Relaxed structures from a DFT study of N on O's site in amorphous In-Ga-Zn oxide (In:Ga:Zn = 1:1:2)

They can include metastable forms and reference structures, such as a clean host or a free molecule. Learned potentials proposed many of the starting structures, and made any amorphous part.

A periodic cell (Ga18In18NO89Zn36, charge -1), relaxed in HSE06:
162
Lattice="12.801 0 0 0 12.801 0 0 0 12.801" pbc="T T T"
O 10.567 6.271 0.045
O 1.945 3.635 0.115
In 4.166 8.621 0.118
O 3.544 0.548 0.348
Zn 1.463 7.311 0.252
O 8.704 11.566 0.438
O 8.789 1.997 0.539
O 6.094 2.413 0.628
Zn 3.496 4.762 0.554
O 10.345 8.933 0.589
O 5.526 10.251 0.595
O 2.229 9.217 0.77
Zn 0.519 2.557 0.89
O 7.54 4.888 0.891
Zn 11.765 5.252 1.157
O 11.045 0.265 1.262
Zn 5.159 0.907 1.408
O 0.197 11.027 1.36
Ga 7.609 3.147 1.462
O 11.734 3.442 1.454
O 0.412 6.461 1.55
Zn 9.614 7.349 1.575
O 7.731 7.596 1.651
Zn 11.374 9.948 1.759
Ga 2.603 0.568 1.926
O 4.696 7.676 1.891
O 0.861 0.978 1.958
In 10.354 2.052 2.006
O 4.702 4.697 2.117
In 6.269 6.174 2.236
Zn 6.221 10.647 2.344
Zn 9.022 11.703 2.311
Ga 12.371 12.536 2.546
O 2.922 11.654 2.579
O 3.674 1.825 2.717
In 1.607 10.056 2.727
O 8.925 3.297 2.806
O 10.704 6.327 2.867
N 5.727 12.541 2.852
Ga 12.439 7.042 3.096
O 12.499 8.903 3.087
O 7.942 10.293 3.145
O 10.797 11.31 3.195
Ga 4.472 3.309 3.307
O 8.524 0.447 3.511
Ga 4.295 8.34 3.557
O 11.466 1.171 3.716
Ga 4.303 11.709 3.824
O 6.204 2.675 3.881
O 7.586 5.497 3.899
O 5.059 9.975 3.875
Ga 6.725 0.815 3.991
In 9.669 4.82 4.028
O 2.516 8.629 4
O 0.532 11.615 4.037
O 5.117 6.921 4.372
O 11.627 3.968 4.607
O 0.405 6.425 4.611
In 11.889 10.175 4.732
In 10.09 0.054 4.81
O 3.551 4.01 4.787
Ga 8.225 9.76 4.777
Ga 12.34 2.315 4.876
O 10.001 9.174 4.92
O 1.295 1.804 5.074
Zn 7.029 3.909 5.142
Zn 6.819 6.676 5.211
O 3.429 12.188 5.347
Zn 1.557 12.611 5.436
Zn 4.304 5.603 5.583
In 1.565 7.725 5.691
O 6.254 0.387 5.786
O 8.828 3.667 5.827
O 10.166 6.166 5.776
O 7.752 8.213 5.804
Ga 2.447 3.004 5.869
In 12.274 5.28 6.105
Ga 9.63 7.835 6.085
O 0.26 9.235 6.142
O 11.059 11.535 6.111
O 9.041 0.588 6.479
O 11.597 1.751 6.485
O 6.123 5.264 6.458
O 7.967 10.694 6.464
Zn 4.428 0.387 6.602
O 3.111 6.694 6.656
O 1.207 3.986 6.894
Ga 7.511 12.53 6.901
O 3.65 2.198 6.993
Zn 9.746 2.335 6.961
Zn 9.402 4.955 7.155
Zn 9.88 10.505 7.308
O 0.371 6.684 7.409
Zn 6.883 9.274 7.392
O 0.999 12.236 7.414
Zn 11.85 12.791 7.489
Zn 0.904 10.35 7.55
O 11.2 4.379 7.718
O 10.091 8.528 7.72
Zn 12.614 2.863 7.948
Zn 3.742 7.898 8.01
Zn 1.859 5.452 8.117
Zn 6.588 5.938 8.225
Zn 11.954 7.875 8.277
O 5.152 9.316 8.291
O 2.494 9.473 8.272
O 4.377 12.707 8.472
O 8.421 5.421 8.687
O 7.325 7.936 8.712
O 7.47 12.465 8.703
O 10.513 11.575 8.791
O 9.497 2.154 8.905
O 12.362 1.137 9.035
In 3.804 2.266 9.003
O 12.692 9.505 9.109
In 3.817 10.815 9.234
Zn 9.21 0.213 9.339
Zn 1.151 0.058 9.396
O 2.553 6.787 9.389
Zn 8.563 3.662 9.634
O 2.879 4.145 9.617
Zn 11.42 5.078 9.604
O 5.224 6.298 9.594
In 9.136 7.519 9.598
Zn 6 0.212 9.827
O 12.791 3.742 9.797
O 11.141 6.918 9.858
In 1.73 8.554 10.049
Ga 11.341 10.443 9.99
O 2.424 1.332 10.234
O 5.436 2.057 10.207
In 5.806 8.411 10.158
In 11.184 2.244 10.445
Ga 3.62 5.667 10.557
O 1.984 11.409 10.619
O 10.094 9.241 10.652
O 10.175 4.056 10.834
O 3.726 9.066 10.791
O 4.891 11.63 10.839
In 1.491 3.054 11.023
O 7.349 3.996 11.09
O 9.956 0.565 11.158
Zn 6.333 5.745 11.307
O 8.159 6.811 11.324
O 7.275 9.688 11.344
Zn 3.305 12.73 11.435
O 12.053 11.24 11.458
O 6.982 0.037 11.677
Ga 5.86 3.031 11.696
O 4.735 4.519 11.749
O 0.431 8.412 11.689
Zn 11.263 7.833 11.78
O 12.671 1.768 11.884
O 5.673 7.467 12.028
Ga 6.282 11.151 12.004
In 8.996 5.089 12.195
O 2.963 6.413 12.219
Zn 9.217 10.061 12.18
Zn 11.664 0.113 12.279
In 0.987 10.454 12.299
Ga 8.597 0.431 12.418
Zn 7.339 8.171 12.716
